Relaxed crystal structures

Ca3C3Se (P-6m2), relaxed in B3LYP:
{"group": "P-6m2", "cell": {"a": 4.115, "c": 9.314}, "sites": [["Ca", "1a", 0, 0, 0], ["Ca", "2h", "1/3", "2/3", 0.305], ["C", "1e", "2/3", "1/3", 0], ["C", "2i", "2/3", "1/3", 0.1421], ["Se", "1b", 0, 0, 0.5]]}

Ca26ZrC27Se9 (P-6m2), relaxed in B3LYP:
{"group": "P-6m2", "cell": {"a": 12.266, "c": 9.366}, "sites": [["Zr", "1a", 0, 0, 0], ["Ca", "1c", "1/3", "2/3", 0], ["Ca", "1e", "2/3", "1/3", 0], ["Ca", "6l", 0.3305, 0.0001, 0], ["Ca", "6n", 0.1068, 0.8932, 0.3036], ["Ca", "6n", 0.4443, 0.5557, 0.3048], ["Ca", "6n", 0.7775, 0.2225, 0.308], ["C", "3j", 0.2222, 0.7778, 0], ["C", "3j", 0.5552, 0.4448, 0], ["C", "3j", 0.8943, 0.1057, 0], ["C", "6n", 0.222, 0.778, 0.1412], ["C", "6n", 0.5556, 0.4444, 0.1413], ["C", "6n", 0.8966, 0.1034, 0.1422], ["Se", "1b", 0, 0, 0.5], ["Se", "1d", "1/3", "2/3", 0.5], ["Se", "1f", "2/3", "1/3", 0.5], ["Se", "6m", 0.3332, 0.0007, 0.5]]}

Ca26ThC27Se9 (P-6m2), relaxed in B3LYP:
{"group": "P-6m2", "cell": {"a": 12.359, "c": 9.374}, "sites": [["Th", "1a", 0, 0, 0], ["Ca", "1c", "1/3", "2/3", 0], ["Ca", "1e", "2/3", "1/3", 0], ["Ca", "6l", 0.3352, -0.001, 0], ["Ca", "6n", 0.1091, 0.8909, 0.3072], ["Ca", "6n", 0.4443, 0.5557, 0.3056], ["Ca", "6n", 0.7776, 0.2224, 0.3057], ["C", "3j", 0.2224, 0.7776, 0], ["C", "3j", 0.556, 0.444, 0], ["C", "3j", 0.8849, 0.1151, 0], ["C", "6n", 0.2224, 0.7776, 0.1413], ["C", "6n", 0.5557, 0.4443, 0.1412], ["C", "6n", 0.8886, 0.1114, 0.1421], ["Se", "1b", 0, 0, 0.5], ["Se", "1d", "1/3", "2/3", 0.5], ["Se", "1f", "2/3", "1/3", 0.5], ["Se", "6m", 0.3335, 0.0002, 0.5]]}

Ca27PdC27Se8 (P-6m2), relaxed in B3LYP:
{"group": "P-6m2", "cell": {"a": 12.345, "c": 9.312}, "sites": [["Ca", "1a", 0, 0, 0], ["Ca", "1c", "1/3", "2/3", 0], ["Ca", "1e", "2/3", "1/3", 0], ["Ca", "6l", 0.3334, 0, 0], ["Ca", "6n", 0.1113, 0.8887, 0.3044], ["Ca", "6n", 0.4445, 0.5555, 0.305], ["Ca", "6n", 0.7779, 0.2221, 0.3049], ["C", "3j", 0.2223, 0.7777, 0], ["C", "3j", 0.5556, 0.4444, 0], ["C", "3j", 0.8888, 0.1112, 0], ["C", "6n", 0.2223, 0.7777, 0.1421], ["C", "6n", 0.5555, 0.4445, 0.1421], ["C", "6n", 0.8886, 0.1114, 0.1421], ["Pd", "1b", 0, 0, 0.5], ["Se", "1d", "1/3", "2/3", 0.5], ["Se", "1f", "2/3", "1/3", 0.5], ["Se", "6m", 0.3328, 0.0002, 0.5]]}

Ca27SiC26Se9 (P3m1), relaxed in B3LYP:
{"group": "P3m1", "cell": {"a": 12.43, "c": 9.359}, "sites": [["Si", "1a", 0, 0, 0.1491], ["C", "1a", 0, 0, 0.9532], ["C", "1a", 0, 0, 0.8176], ["C", "1b", "1/3", "2/3", 0.1416], ["C", "1b", "1/3", "2/3", 0.0001], ["C", "1b", "1/3", "2/3", 0.8586], ["C", "1c", "2/3", "1/3", 0.1446], ["C", "1c", "2/3", "1/3", 0.0039], ["C", "1c", "2/3", "1/3", 0.8616], ["C", "6e", 0.3412, 0.0023, 0.1411], ["C", "6e", 0.3366, 0.0015, 0.0002], ["C", "6e", 0.3321, -0.0002, 0.8584], ["Ca", "3d", 0.115, 0.885, 0.9972], ["Ca", "3d", 0.444, 0.556, -0.002], ["Ca", "3d", 0.7774, 0.2226, -0.0089], ["Ca", "3d", 0.2232, 0.7768, 0.3057], ["Ca", "3d", 0.5553, 0.4447, 0.3008], ["Ca", "3d", 0.8793, 0.1207, 0.3064], ["Ca", "3d", 0.2219, 0.7781, 0.6936], ["Ca", "3d", 0.5545, 0.4455, 0.695], ["Ca", "3d", 0.8877, 0.1123, 0.6869], ["Se", "3d", 0.1122, 0.8878, 0.4965], ["Se", "3d", 0.4445, 0.5555, 0.5002], ["Se", "3d", 0.7752, 0.2248, 0.5033]]}

Ca27PdC26Se9 (P3m1), relaxed in B3LYP:
{"group": "P3m1", "cell": {"a": 12.382, "c": 9.452}, "sites": [["Pd", "1a", 0, 0, 0.1402], ["C", "1a", 0, 0, 0.9061], ["C", "1a", 0, 0, 0.7747], ["C", "1b", "1/3", "2/3", 0.1404], ["C", "1b", "1/3", "2/3", 0.0004], ["C", "1b", "1/3", "2/3", 0.86], ["C", "1c", "2/3", "1/3", 0.1399], ["C", "1c", "2/3", "1/3", -0.0003], ["C", "1c", "2/3", "1/3", 0.8596], ["C", "6e", 0.336, -0.0003, 0.1401], ["C", "6e", 0.3345, 0.0005, 0.0002], ["C", "6e", 0.333, 0.0013, 0.8598], ["Ca", "3d", 0.1123, 0.8877, 0.9963], ["Ca", "3d", 0.4441, 0.5559, 0.0001], ["Ca", "3d", 0.7778, 0.2222, 0.0027], ["Ca", "3d", 0.2221, 0.7779, 0.3052], ["Ca", "3d", 0.5545, 0.4455, 0.3031], ["Ca", "3d", 0.8861, 0.1139, 0.3169], ["Ca", "3d", 0.2229, 0.7771, 0.6949], ["Ca", "3d", 0.5554, 0.4446, 0.6975], ["Ca", "3d", 0.8834, 0.1166, 0.6862], ["Se", "3d", 0.1146, 0.8854, 0.5032], ["Se", "3d", 0.4448, 0.5552, 0.5007], ["Se", "3d", 0.775, 0.225, 0.4999]]}

Ca27RuC26Se9 (P3m1), relaxed in B3LYP:
{"group": "P3m1", "cell": {"a": 12.417, "c": 9.289}, "sites": [["Ru", "1a", 0, 0, 0.1864], ["C", "1a", 0, 0, 0.9858], ["C", "1a", 0, 0, 0.8462], ["C", "1b", "1/3", "2/3", 0.1429], ["C", "1b", "1/3", "2/3", 0.0001], ["C", "1b", "1/3", "2/3", 0.8579], ["C", "1c", "2/3", "1/3", 0.1489], ["C", "1c", "2/3", "1/3", 0.0076], ["C", "1c", "2/3", "1/3", 0.8639], ["C", "6e", 0.3418, 0.0041, 0.1395], ["C", "6e", 0.3352, 0.0009, -0.0027], ["C", "6e", 0.3305, -0.0017, 0.8549], ["Ca", "3d", 0.1117, 0.8883, 1.0146], ["Ca", "3d", 0.4442, 0.5558, -0.0013], ["Ca", "3d", 0.7774, 0.2226, -0.0149], ["Ca", "3d", 0.2238, 0.7762, 0.3057], ["Ca", "3d", 0.556, 0.444, 0.3], ["Ca", "3d", 0.874, 0.126, 0.3025], ["Ca", "3d", 0.2197, 0.7803, 0.6952], ["Ca", "3d", 0.5536, 0.4464, 0.6938], ["Ca", "3d", 0.8907, 0.1093, 0.691], ["Se", "3d", 0.1088, 0.8912, 0.486], ["Se", "3d", 0.4443, 0.5557, 0.4997], ["Se", "3d", 0.775, 0.225, 0.5072]]}

Ca27HgC27Se8 (P-6m2), relaxed in B3LYP:
{"group": "P-6m2", "cell": {"a": 12.332, "c": 9.371}, "sites": [["Ca", "1a", 0, 0, 0], ["Ca", "1c", "1/3", "2/3", 0], ["Ca", "1e", "2/3", "1/3", 0], ["Ca", "6l", 0.3353, 0.0019, 0], ["Ca", "6n", 0.1159, 0.8841, 0.2907], ["Ca", "6n", 0.445, 0.555, 0.3048], ["Ca", "6n", 0.7783, 0.2217, 0.3039], ["C", "3j", 0.2219, 0.7781, 0], ["C", "3j", 0.5558, 0.4442, 0], ["C", "3j", 0.8879, 0.1121, 0], ["C", "6n", 0.2221, 0.7779, 0.1412], ["C", "6n", 0.5555, 0.4445, 0.1413], ["C", "6n", 0.8867, 0.1133, 0.1415], ["Hg", "1b", 0, 0, 0.5], ["Se", "1d", "1/3", "2/3", 0.5], ["Se", "1f", "2/3", "1/3", 0.5], ["Se", "6m", 0.3286, -0.0011, 0.5]]}

Ca27SnC27Se8 (P-6m2), relaxed in B3LYP:
{"group": "P-6m2", "cell": {"a": 12.362, "c": 9.397}, "sites": [["Ca", "1a", 0, 0, 0], ["Ca", "1c", "1/3", "2/3", 0], ["Ca", "1e", "2/3", "1/3", 0], ["Ca", "6l", 0.0012, 0.335, 0], ["Ca", "6n", 0.2218, 0.7782, 0.3048], ["Ca", "6n", 0.5552, 0.4448, 0.3056], ["Ca", "6n", 0.885, 0.115, 0.2951], ["Sn", "1b", 0, 0, 0.5], ["C", "3j", 0.1124, 0.8876, 0], ["C", "3j", 0.4442, 0.5558, 0], ["C", "3j", 0.7778, 0.2222, 0], ["C", "6n", 0.1133, 0.8867, 0.1408], ["C", "6n", 0.4445, 0.5555, 0.1409], ["C", "6n", 0.7776, 0.2224, 0.1408], ["Se", "1d", "1/3", "2/3", 0.5], ["Se", "1f", "2/3", "1/3", 0.5], ["Se", "6m", 0.333, 0.0006, 0.5]]}

Ca26CdC27Se9 (P3m1), relaxed in B3LYP:
{"group": "P3m1", "cell": {"a": 12.339, "c": 9.313}, "sites": [["Cd", "1a", 0, 0, 0.1489], ["Ca", "1b", "1/3", "2/3", 0.0003], ["Ca", "1c", "2/3", "1/3", -0.0022], ["Ca", "6e", 0.3311, 0.0023, -0.0001], ["Ca", "3d", 0.122, 0.878, 0.312], ["Ca", "3d", 0.4445, 0.5555, 0.3048], ["Ca", "3d", 0.7766, 0.2234, 0.3047], ["Ca", "3d", 0.1076, 0.8924, 0.7007], ["Ca", "3d", 0.4448, 0.5552, 0.6976], ["Ca", "3d", 0.7781, 0.2219, 0.6952], ["C", "3d", 0.2219, 0.7781, 0.0039], ["C", "3d", 0.5551, 0.4449, 0.0003], ["C", "3d", 0.8949, 0.1051, 0.9837], ["C", "3d", 0.2228, 0.7772, 0.146], ["C", "3d", 0.556, 0.444, 0.1426], ["C", "3d", 0.8929, 0.1071, 0.1286], ["C", "3d", 0.2214, 0.7786, 0.862], ["C", "3d", 0.555, 0.445, 0.8584], ["C", "3d", 0.884, 0.116, 0.8459], ["Se", "1a", 0, 0, 0.4914], ["Se", "1b", "1/3", "2/3", 0.5029], ["Se", "1c", "2/3", "1/3", 0.4994], ["Se", "6e", 0.3351, 0.0006, 0.5012]]}

Ca26RuC27Se9 (P3m1), relaxed in HSE06:
{"group": "P3m1", "cell": {"a": 12.115, "c": 9.306}, "sites": [["Ru", "1a", 0, 0, 0.0894], ["Ca", "1b", "1/3", "2/3", -0.0019], ["Ca", "1c", "2/3", "1/3", -0.0085], ["Ca", "6e", 0.3273, 0.0056, 0.0034], ["Ca", "3d", 0.1101, 0.8899, 0.3101], ["Ca", "3d", 0.4437, 0.5563, 0.3027], ["Ca", "3d", 0.7722, 0.2278, 0.3108], ["Ca", "3d", 0.1092, 0.8908, 0.7], ["Ca", "3d", 0.4458, 0.5542, 0.6969], ["Ca", "3d", 0.7802, 0.2198, 0.6945], ["C", "3d", 0.2206, 0.7794, 0.0012], ["C", "3d", 0.5543, 0.4457, 0.0008], ["C", "3d", 0.9068, 0.0932, 0.9731], ["C", "3d", 0.2216, 0.7784, 0.1435], ["C", "3d", 0.5576, 0.4424, 0.1435], ["C", "3d", 0.9063, 0.0937, 0.1219], ["C", "3d", 0.2193, 0.7807, 0.859], ["C", "3d", 0.5534, 0.4466, 0.859], ["C", "3d", 0.8831, 0.1169, 0.8425], ["Se", "1a", 0, 0, 0.5069], ["Se", "1b", "1/3", "2/3", 0.5034], ["Se", "1c", "2/3", "1/3", 0.5081], ["Se", "6e", 0.3339, 0.0011, 0.4959]]}

Ca26ThC27Se9 (P3m1), relaxed in HSE06:
{"group": "P3m1", "cell": {"a": 12.218, "c": 9.26}, "sites": [["Th", "1a", 0, 0, 0.2972], ["Ca", "1b", "1/3", "2/3", 0.305], ["Ca", "1c", "2/3", "1/3", 0.303], ["Ca", "6e", 0.3368, 0.0043, 0.3039], ["Ca", "1a", 0, 0, 0.7075], ["Ca", "1b", "1/3", "2/3", 0.6935], ["Ca", "1c", "2/3", "1/3", 0.6969], ["Ca", "6e", 0.3335, 0.0003, 0.6967], ["Ca", "3d", 0.2216, 0.7784, 0.0008], ["Ca", "3d", 0.5556, 0.4444, -0.0015], ["Ca", "3d", 0.8875, 0.1125, 0.9986], ["C", "3d", 0.1027, 0.8973, 0.1468], ["C", "3d", 0.4448, 0.5552, 0.1423], ["C", "3d", 0.7769, 0.2231, 0.1435], ["C", "3d", 0.1093, 0.8907, 0.0031], ["C", "3d", 0.4442, 0.5558, -0.0008], ["C", "3d", 0.7768, 0.2232, 0.0004], ["C", "3d", 0.1122, 0.8878, 0.8602], ["C", "3d", 0.4437, 0.5563, 0.8563], ["C", "3d", 0.7773, 0.2227, 0.8572], ["Se", "3d", 0.2211, 0.7789, 0.4978], ["Se", "3d", 0.5559, 0.4441, 0.5011], ["Se", "3d", 0.89, 0.11, 0.5009]]}

Ca26ThC27Se9 (P3m1), relaxed in B3LYP:
{"group": "P3m1", "cell": {"a": 12.334, "c": 9.323}, "sites": [["Ca", "1a", 0, 0, 0], ["Ca", "1a", 0, 0, 0.3884], ["Ca", "1b", "1/3", "2/3", 0.3913], ["Ca", "1b", "1/3", "2/3", 0.9973], ["Ca", "1c", "2/3", "1/3", 0.4018], ["Ca", "3d", 0.2223, 0.7777, 0.6924], ["Ca", "3d", 0.5541, 0.4459, 0.6925], ["Ca", "3d", 0.8881, 0.1119, 0.6958], ["Ca", "6e", 0.0042, 0.3382, 0.9986], ["Ca", "6e", 0.3337, 0.0002, 0.3912], ["Th", "1c", "2/3", "1/3", 0.9913], ["C", "3d", 0.1103, 0.8897, 0.5519], ["C", "3d", 0.1109, 0.8891, 0.6936], ["C", "3d", 0.1115, 0.8885, 0.8358], ["C", "3d", 0.4433, 0.5567, 0.6951], ["C", "3d", 0.4433, 0.5567, 0.8372], ["C", "3d", 0.4437, 0.5563, 0.5529], ["C", "3d", 0.7692, 0.2308, 0.8396], ["C", "3d", 0.7758, 0.2242, 0.6969], ["C", "3d", 0.7789, 0.2211, 0.5551], ["Se", "3d", 0.2226, 0.7774, 0.1957], ["Se", "3d", 0.5559, 0.4441, 0.1953], ["Se", "3d", 0.8878, 0.1122, 0.1921]]}
